BaVNiSb2 (I-4m2)

This crystal was modelled from BaVNiP2 (I-4m2; itself a constructed crystal) by replacing P by Sb.

How was it computed?
r2SCAN: meta-GGA DFT (our DFT code), gave the structure
PBEsol: plane-wave DFT (our DFT code), relaxed for itself
PBEsol+SOC: plane-wave DFT (VASP), at the r2SCAN geometry

Computing times, on virtual CPUs of a shared AMD EPYC server
Method | k-points | One run
r2SCAN (our DFT code) | 10×10×10 | 4.8 min on 1 CPU
PBEsol (our DFT code) | 10×10×10 | 2.5 min on 1 CPU
PBEsol+SOC (VASP) | 10×10×10 | not given
r2SCAN (our DFT code, second run) | 10×10×10 | 2.6 min on 1 CPU
PBEsol+DMFT (w2dynamics) | 8×8×8 | not given
One run is the wall time to compute the 5-atom cell from scratch, at fixed geometry with those k-points, plus any analysis of its bands, orbitals and charges, which differs between methods. DMFT's k-points and times are for primitive cells, which can have fewer atoms, and one run covers its bands and all the iterations of its loop.

r2SCAN tends to overstate a metal's moments. The density of states is a broadened average over interpolated bands, and can be 20% or more from the value at the Fermi level itself. The spins were started parallel, and another order may lie lower.

Where are the atoms?
{"space_group": "I-4m2 (No. 119)", "abc_angstrom": [4.311, 4.311, 13.704], "angles": [90, 90, 90], "sites": [["Sb", "4e", 0, 0, 0.3574], ["V", "2c", 0, 0.5, 0.25], ["Ni", "2d", 0.5, 0, 0.25], ["Ba", "2a", 0, 0, 0]]}

What does the calculation predict?
Property | r2SCAN | PBEsol | PBEsol+SOC
Formation energy (eV/atom) | −0.563 | −0.426 | n/a
Spin moment per atom (μB) | 0.28 | 0.22 | 0.23
Volume per atom (Å³) | 25.46 | 24.03 | n/a
Bulk modulus (GPa) | n/a | 57 | n/a
Density of states at E_F (states/eV per atom) | 0.48 | 0.60 | 0.60
Shear modulus (GPa) | n/a | 24 | n/a

It has no band gap in r2SCAN, and the states at the Fermi level are mainly V d and Ni d. Local-orbital PBEsol in the program CP2K has no result, as it failed a test of convergence. The hybrid HSE06 in our DFT code has no result, as its electronic state failed the program's own checks. Dynamical mean-field theory (PBEsol+DMFT in w2dynamics; U = 8.5 eV and J = 0.93 eV on Ni d; U = 4.9 eV and J = 0.64 eV on V d; a static U of 2 eV on Sb p) describes the paramagnet at 600 K. Such results depend on U and J, and some true Mott insulators stay metals. The paramagnet is a metal whose quasiparticles are damped, so its mass enhancement is rough. It has a mass enhancement of 2.9 and unscreened d moments of up to 1.6 μB.

What is known of its stability?
At 0 K, r2SCAN finds no imaginary vibration at the zone centre, though the machine-learned potential SevenNet-0 finds almost no stiffness against one strain.